Relaxed point defects in InAl2Sb3 (Cc)

Each is one defect in a periodic cell, named by the atoms that it adds and removes. Nearby atoms may have rearranged, and its site needn't be the most stable one. Unless it was free, the lattice is the bulk crystal's, which may come from another functional.

One interstitial Al atom (Al33In16Sb48, charge +3), relaxed in r2SCAN+rVV10:
97
Lattice="5.088 0 -14.4812 -15.3495 0 -0.0124 -7.6748 13.3078 -0.0062" pbc="T T T"
Al -16.719 12.222 -12.638
Sb -6.553 12.203 -11.868
Sb -6.333 3.248 -11.835
Sb 1.301 3.206 -11.833
Sb -10.313 5.543 -11.846
Sb -2.643 5.577 -11.832
Sb -10.189 9.832 -11.839
Sb -2.505 9.843 -11.83
Sb -14.108 12.212 -11.821
Sb -10.208 1.216 -11.714
Sb -2.529 1.251 -11.72
Sb -14.021 7.822 -11.728
Sb -6.391 7.866 -11.72
Al -0.007 1.103 -10.861
Al -3.844 3.395 -10.851
In -7.679 5.515 -10.854
In -0.005 5.509 -10.851
Al -11.509 7.727 -10.864
Al -7.689 10.009 -10.857
Al -7.625 1.167 -10.835
Al -11.593 3.446 -10.842
Al -3.917 7.678 -10.815
Al -15.294 9.948 -10.836
In -11.296 12.17 -10.789
In -3.98 12.162 -10.783
Sb -7.768 1.098 -8.191
Sb -0.104 1.094 -8.203
Sb -11.453 3.417 -8.187
Sb -3.779 3.453 -8.192
Sb -11.6 7.735 -8.212
Sb -3.924 7.763 -8.17
Sb -15.296 10.086 -8.183
Sb -7.631 10.088 -8.192
Sb -15.309 5.439 -8.079
Sb -7.636 5.45 -8.07
Sb -19.136 12.099 -8.025
Sb -11.506 12.104 -8.024
In -12.817 1.142 -7.261
Al -8.944 3.298 -7.252
Al -1.277 3.29 -7.254
Al -12.785 5.547 -7.27
Al -5.113 5.55 -7.254
In -16.618 7.776 -7.255
In -8.957 7.787 -7.259
Al -12.785 9.909 -7.253
Al -16.598 12.205 -7.256
Al -8.945 12.204 -7.27
In -5.115 1.176 -7.247
Al -5.137 9.94 -7.24
Sb -8.901 3.221 -4.582
Sb -1.229 3.226 -4.584
Sb -12.876 5.559 -4.605
Sb -5.205 5.557 -4.592
Sb -12.746 9.867 -4.582
Sb -16.711 12.21 -4.596
Sb -9.097 12.212 -4.591
Sb -5.097 1.218 -4.451
Sb -16.59 7.863 -4.461
Sb -8.921 7.857 -4.464
Sb -5.054 9.855 -4.55
Sb -12.734 1.243 -4.448
In -6.411 12.194 -3.845
Al -10.199 1.099 -3.652
Al -2.565 1.129 -3.663
Al -14.083 3.391 -3.663
Al -14.061 7.749 -3.655
Al -6.403 7.737 -3.654
Al -17.886 10.024 -3.651
Al -6.399 3.379 -3.639
In -10.234 5.513 -3.65
In -2.561 5.52 -3.646
Al -10.24 9.995 -3.649
In -14.061 12.168 -3.649
Sb -10.3 1.115 -0.983
Sb -2.695 1.095 -0.992
Sb -6.338 3.441 -0.962
Sb -13.966 3.486 -0.985
Sb -6.452 7.716 -0.986
Sb -14.152 7.751 -0.986
Sb -17.831 10.065 -0.974
Sb -10.19 10.084 -0.971
Sb -17.851 5.435 -0.859
Sb -21.695 12.105 -0.867
Sb -10.179 5.448 -0.849
Sb -14.03 12.095 -0.848
In -15.402 1.259 -0.124
Al -7.687 9.868 -0.086
Al -19.095 12.204 -0.074
In -7.648 1.136 -0.039
Al -11.475 3.296 -0.024
Al -3.836 3.305 -0.025
Al -7.662 5.546 -0.021
Al -15.336 5.566 -0.032
In -19.161 7.771 -0.042
In -11.507 7.773 -0.037
Al -15.324 9.938 -0.035
Al -11.504 12.194 -0.046

Sb in place of one In atom (Al32In15Sb49, charge +2), relaxed in r2SCAN+rVV10:
96
Lattice="5.088 0 -14.4812 -15.3495 0 -0.0124 -7.6748 13.3078 -0.0062" pbc="T T T"
Sb -10.267 1.129 -14.478
In -2.579 1.139 -14.469
Al -6.37 3.263 -14.457
Al -10.307 5.583 -14.461
Al -2.584 5.557 -14.479
In -14.111 7.809 -14.479
In -6.438 7.775 -14.47
Al -10.265 9.938 -14.478
Al -14.046 12.235 -14.469
Al -6.429 12.154 -14.459
Al 1.239 3.341 -14.445
Al -2.641 9.915 -14.449
Sb -6.354 3.237 -11.797
Sb 1.287 3.22 -11.787
Sb -10.339 5.571 -11.809
Sb -2.675 5.557 -11.814
Sb -10.205 9.867 -11.806
Sb -2.517 9.851 -11.79
Sb -14.172 12.191 -11.819
Sb -6.53 12.21 -11.806
Sb -2.551 1.208 -11.678
Sb -14.054 7.858 -11.689
Sb -6.381 7.862 -11.681
Sb -10.214 1.193 -11.623
Al -7.616 1.098 -10.881
Al -0.029 1.102 -10.853
Al -11.566 3.414 -10.883
Al -3.844 3.369 -10.854
Al -3.861 7.742 -10.854
Al -11.534 7.764 -10.858
Al -15.361 10.008 -10.859
Al -7.704 10.006 -10.858
In -3.896 12.1 -10.858
In -11.518 12.166 -10.863
In -7.692 5.526 -10.85
In -0.035 5.532 -10.849
Sb -7.793 1.098 -8.21
Sb -0.118 1.096 -8.19
Sb -11.466 3.422 -8.204
Sb -3.807 3.443 -8.181
Sb -11.625 7.741 -8.193
Sb -3.949 7.756 -8.189
Sb -15.31 10.086 -8.191
Sb -7.642 10.087 -8.188
Sb -15.335 5.449 -8.067
Sb -7.654 5.451 -8.058
Sb -19.159 12.109 -8.071
Sb -11.501 12.091 -8.067
In -12.818 1.14 -7.273
In -5.121 1.137 -7.252
Al -8.961 3.293 -7.255
Al -1.299 3.291 -7.258
Al -12.807 5.538 -7.26
In -16.649 7.795 -7.255
Al -16.628 12.2 -7.266
Al -8.97 12.2 -7.271
Al -5.126 5.558 -7.246
In -8.975 7.793 -7.248
Al -12.807 9.932 -7.247
Al -5.138 9.947 -7.247
Sb -8.904 3.217 -4.577
Sb -1.251 3.24 -4.576
Sb -12.894 5.545 -4.574
Sb -5.227 5.563 -4.578
Sb -12.757 9.865 -4.571
Sb -5.074 9.879 -4.557
Sb -16.727 12.21 -4.597
Sb -9.077 12.189 -4.597
Sb -12.745 1.213 -4.465
Sb -16.605 7.87 -4.454
Sb -5.097 1.207 -4.425
Sb -8.929 7.861 -4.447
Al -2.538 1.102 -3.691
Al -14.097 3.341 -3.68
In -6.423 12.194 -3.702
Al -10.216 1.101 -3.647
Al -6.402 3.377 -3.623
In -10.236 5.51 -3.645
In -2.583 5.537 -3.634
Al -14.08 7.749 -3.641
Al -6.405 7.761 -3.633
Al -17.913 10.029 -3.64
Al -10.256 10.002 -3.63
In -14.082 12.158 -3.636
Sb -10.307 1.099 -0.978
Sb -2.714 1.1 -0.982
Sb -13.997 3.47 -0.956
Sb -14.168 7.738 -0.97
Sb -6.493 7.77 -0.962
Sb -17.873 10.097 -0.963
Sb -10.201 10.071 -0.953
Sb -6.346 3.433 -0.946
Sb -21.688 12.062 -0.869
Sb -10.212 5.442 -0.842
Sb -17.891 5.464 -0.845
Sb -14.038 12.105 -0.834

One interstitial In atom (Al32In17Sb48, charge +3), loosely relaxed in r2SCAN+rVV10:
97
Lattice="5.088 0 -14.4812 -15.3495 0 -0.0124 -7.6748 13.3078 -0.0062" pbc="T T T"
Sb -6.266 3.038 -11.885
Sb -10.365 5.524 -11.872
Sb -14.183 12.191 -11.856
Sb -6.44 12.319 -11.868
Sb 1.314 3.233 -11.815
Sb -2.677 5.536 -11.827
Sb -14.171 7.859 -11.75
Sb -10.199 9.907 -11.84
Sb -2.55 9.852 -11.82
Sb -10.211 1.195 -11.709
Sb -2.517 1.172 -11.714
Sb -6.353 7.894 -11.737
In -7.583 5.297 -10.953
Al -7.716 1.048 -10.853
Al -0.006 1.134 -10.853
Al -11.54 3.33 -10.864
Al -3.803 3.332 -10.852
Al -11.679 7.742 -10.943
Al -15.406 10.031 -10.874
Al -7.608 10.162 -10.946
In -3.826 12.164 -10.857
In -0.042 5.485 -10.848
Al -3.829 7.726 -10.843
In -11.566 12.199 -10.842
In -8.953 7.714 -9.988
Sb -7.783 1.063 -8.2
Sb -0.095 1.068 -8.192
Sb -11.467 3.425 -8.202
Sb -3.797 3.421 -8.188
Sb -11.654 7.749 -8.198
Sb -3.926 7.748 -8.192
Sb -15.309 10.057 -8.206
Sb -7.634 10.081 -8.215
Sb -15.336 5.416 -8.074
Sb -7.631 5.419 -8.054
Sb -19.17 12.095 -8.08
Sb -11.496 12.121 -8.063
Al -8.975 3.248 -7.258
Al -12.812 5.517 -7.256
Al -16.639 12.174 -7.259
In -12.806 1.135 -7.245
In -5.149 1.152 -7.227
Al -1.296 3.26 -7.234
Al -5.08 5.553 -7.241
In -16.632 7.768 -7.248
Al -5.113 9.928 -7.239
Al -12.819 9.989 -7.246
Al -8.985 12.199 -7.239
In -8.994 7.759 -7.006
Sb -8.882 3.199 -4.589
Sb -1.225 3.202 -4.571
Sb -12.895 5.537 -4.591
Sb -5.206 5.531 -4.581
Sb -12.738 9.862 -4.585
Sb -5.066 9.866 -4.572
Sb -16.715 12.185 -4.601
Sb -9.04 12.202 -4.577
Sb -12.748 1.191 -4.457
Sb -16.6 7.84 -4.458
Sb -5.083 1.192 -4.436
Sb -8.921 7.847 -4.25
Al -10.216 1.084 -3.662
Al -14.072 7.746 -3.669
Al -17.908 10.007 -3.651
Al -2.554 1.098 -3.639
Al -14.076 3.343 -3.646
Al -6.393 3.349 -3.617
In -10.266 5.44 -3.628
In -2.556 5.494 -3.627
Al -6.339 7.742 -3.616
Al -10.26 10.049 -3.593
In -14.08 12.158 -3.64
In -6.396 12.164 -3.628
Sb -10.303 1.061 -0.997
Sb -2.641 1.092 -0.981
Sb -14.01 3.411 -0.973
Sb -14.158 7.74 -1.001
Sb -6.486 7.742 -0.956
Sb -17.851 10.073 -0.977
Sb -6.334 3.43 -0.948
Sb -10.169 10.09 -0.921
Sb -17.862 5.417 -0.839
Sb -10.183 5.421 -0.83
Sb -21.702 12.093 -0.847
Sb -14.03 12.091 -0.837
Al -11.504 3.249 -0.074
Al -15.324 5.537 -0.079
In -19.178 7.773 -0.066
In -11.519 7.765 -0.077
Al -15.346 9.92 -0.064
In -15.353 1.124 -0.027
In -7.67 1.133 -0.03
Al -3.836 3.266 -0.006
Al -7.657 5.54 -0.011
Al -7.66 9.938 -0.008
Al -19.177 12.19 -0.042
Al -11.503 12.215 -0.043

In in place of one Sb atom (Al32In17Sb47, charge -2), relaxed in r2SCAN+rVV10:
96
Lattice="5.088 0 -14.4812 -15.3495 0 -0.0124 -7.6748 13.3078 -0.0062" pbc="T T T"
In -2.593 1.135 -14.48
Al -6.45 3.289 -14.477
Al 1.264 3.257 -14.477
Al -10.236 5.529 -14.49
Al -2.581 5.545 -14.486
In -14.097 7.787 -14.487
In -6.419 7.802 -14.481
Al -10.261 9.945 -14.486
Al -2.563 9.951 -14.464
Al -14.12 12.198 -14.492
Al -6.409 12.228 -14.475
In -10.275 1.149 -14.291
Sb -6.336 3.2 -11.8
Sb 1.304 3.232 -11.795
Sb -10.384 5.585 -11.821
Sb -2.678 5.556 -11.818
Sb -10.192 9.883 -11.812
Sb -2.566 9.87 -11.789
Sb -14.164 12.203 -11.822
Sb -6.484 12.184 -11.802
Sb -2.532 1.207 -11.675
Sb -6.392 7.84 -11.673
Sb -14.061 7.873 -11.681
In -10.169 1.308 -11.592
Al -7.711 1.09 -10.903
Al 0.007 1.084 -10.888
Al -11.524 3.354 -10.874
Al -3.844 3.374 -10.873
In -7.725 5.475 -10.893
In -0.03 5.514 -10.881
Al -3.854 7.748 -10.885
Al -11.526 7.783 -10.892
Al -15.399 10.031 -10.891
Al -7.69 10.018 -10.882
In -11.528 12.162 -10.878
In -3.767 12.312 -10.943
Sb -7.773 1.092 -8.22
Sb -0.093 1.098 -8.204
Sb -3.795 3.427 -8.187
Sb -11.502 3.473 -8.183
Sb -3.953 7.745 -8.207
Sb -11.624 7.762 -8.215
Sb -15.322 10.105 -8.2
Sb -7.631 10.084 -8.194
Sb -7.662 5.431 -8.076
Sb -15.326 5.454 -8.079
Sb -19.184 12.06 -8.12
Sb -11.488 12.109 -8.067
In -12.769 1.121 -7.277
Al -8.987 3.268 -7.267
Al -5.129 5.543 -7.258
In -16.648 7.799 -7.262
In -8.969 7.787 -7.256
Al -12.81 9.95 -7.257
Al -16.669 12.223 -7.273
Al -8.954 12.206 -7.258
In -5.156 1.14 -7.229
Al -1.282 3.288 -7.246
Al -12.8 5.571 -7.233
Al -5.123 9.937 -7.231
Sb -8.916 3.215 -4.578
Sb -1.224 3.213 -4.565
Sb -5.218 5.545 -4.582
Sb -12.902 5.584 -4.575
Sb -5.077 9.848 -4.559
Sb -12.745 9.882 -4.572
Sb -16.738 12.211 -4.594
Sb -9.042 12.213 -4.584
Sb -12.77 1.207 -4.465
Sb -16.605 7.861 -4.453
Sb -5.076 1.209 -4.435
Sb -8.929 7.862 -4.446
Al -10.245 1.101 -3.624
Al -2.557 1.099 -3.61
Al -14.061 3.379 -3.624
Al -6.409 3.358 -3.621
In -10.248 5.511 -3.623
In -2.564 5.505 -3.613
Al -6.399 7.741 -3.617
Al -14.076 7.772 -3.618
Al -17.919 10.02 -3.63
Al -10.234 10.028 -3.617
In -14.086 12.177 -3.628
In -6.389 12.157 -3.605
Sb -10.338 1.096 -0.952
Sb -2.615 1.091 -0.963
Sb -14.036 3.406 -0.968
Sb -6.494 7.745 -0.952
Sb -14.168 7.753 -0.953
Sb -17.857 10.091 -0.953
Sb -6.337 3.432 -0.943
Sb -10.17 10.1 -0.938
Sb -17.868 5.436 -0.823
Sb -10.2 5.442 -0.821
Sb -21.736 12.128 -0.832
Sb -14.027 12.098 -0.827

Al in place of one Sb atom (Al33In16Sb47, charge -2), relaxed in r2SCAN+rVV10:
96
Lattice="5.088 0 -14.4812 -15.3495 0 -0.0124 -7.6748 13.3078 -0.0062" pbc="T T T"
In -2.596 1.138 -14.481
Al -6.451 3.293 -14.478
Al 1.265 3.256 -14.475
Al -10.234 5.53 -14.489
In -14.096 7.788 -14.49
In -6.419 7.803 -14.484
Al -10.259 9.947 -14.487
Al -2.561 9.958 -14.462
Al -14.124 12.198 -14.491
Al -6.406 12.234 -14.472
In -10.271 1.158 -14.218
Sb -6.353 3.193 -11.8
Sb 1.321 3.224 -11.794
Sb -10.382 5.561 -11.82
Sb -2.677 5.561 -11.817
Sb -10.194 9.882 -11.81
Sb -2.568 9.892 -11.787
Sb -14.185 12.219 -11.821
Sb -6.464 12.194 -11.799
Sb -2.536 1.207 -11.676
Sb -6.391 7.848 -11.677
Sb -14.06 7.871 -11.684
Al -10.187 1.277 -11.621
In -3.729 12.375 -10.963
Al -7.793 1.1 -10.93
Al 0.006 1.086 -10.89
Al -11.48 3.284 -10.901
Al -3.856 3.372 -10.876
In -7.721 5.483 -10.898
In -0.023 5.506 -10.883
Al -11.522 7.767 -10.893
Al -3.852 7.761 -10.884
Al -15.397 10.032 -10.896
Al -7.684 10.03 -10.884
In -11.544 12.165 -10.883
Sb -7.782 1.095 -8.235
Sb -0.094 1.099 -8.205
Sb -3.798 3.427 -8.189
Sb -11.495 3.46 -8.203
Sb -3.954 7.748 -8.205
Sb -11.626 7.757 -8.214
Sb -15.323 10.106 -8.203
Sb -7.633 10.087 -8.195
Sb -7.663 5.43 -8.079
Sb -15.328 5.452 -8.08
Sb -19.18 12.071 -8.138
Sb -11.491 12.109 -8.071
In -12.77 1.122 -7.273
Al -8.988 3.266 -7.265
Al -5.131 5.545 -7.259
In -16.648 7.8 -7.263
In -8.97 7.786 -7.259
Al -12.811 9.948 -7.259
Al -16.669 12.227 -7.275
Al -8.956 12.209 -7.259
In -5.163 1.139 -7.237
Al -1.285 3.286 -7.246
Al -12.798 5.557 -7.243
Al -5.121 9.948 -7.239
Sb -8.915 3.216 -4.577
Sb -1.227 3.214 -4.564
Sb -5.219 5.55 -4.581
Sb -12.901 5.573 -4.578
Sb -12.746 9.881 -4.573
Sb -5.077 9.863 -4.562
Sb -16.736 12.213 -4.596
Sb -9.045 12.214 -4.584
Sb -12.769 1.207 -4.462
Sb -16.605 7.862 -4.454
Sb -5.077 1.209 -4.437
Sb -8.929 7.863 -4.448
Al -10.243 1.101 -3.623
Al -2.554 1.1 -3.602
Al -14.065 3.373 -3.616
Al -6.407 3.36 -3.62
In -10.247 5.513 -3.624
In -2.565 5.508 -3.612
Al -6.397 7.75 -3.621
Al -14.074 7.767 -3.623
Al -17.917 10.024 -3.63
Al -10.235 10.028 -3.616
In -14.087 12.178 -3.627
In -6.396 12.166 -3.594
Sb -10.34 1.097 -0.952
Sb -14.042 3.397 -0.956
Sb -14.167 7.753 -0.956
Sb -6.492 7.751 -0.953
Sb -17.856 10.094 -0.953
Sb -2.596 1.094 -0.95
Sb -6.336 3.434 -0.942
Sb -10.17 10.103 -0.937
Sb -17.867 5.436 -0.822
Sb -10.199 5.444 -0.822
Sb -21.744 12.146 -0.819
Sb -14.025 12.102 -0.825
Al -7.668 5.549 -0.005
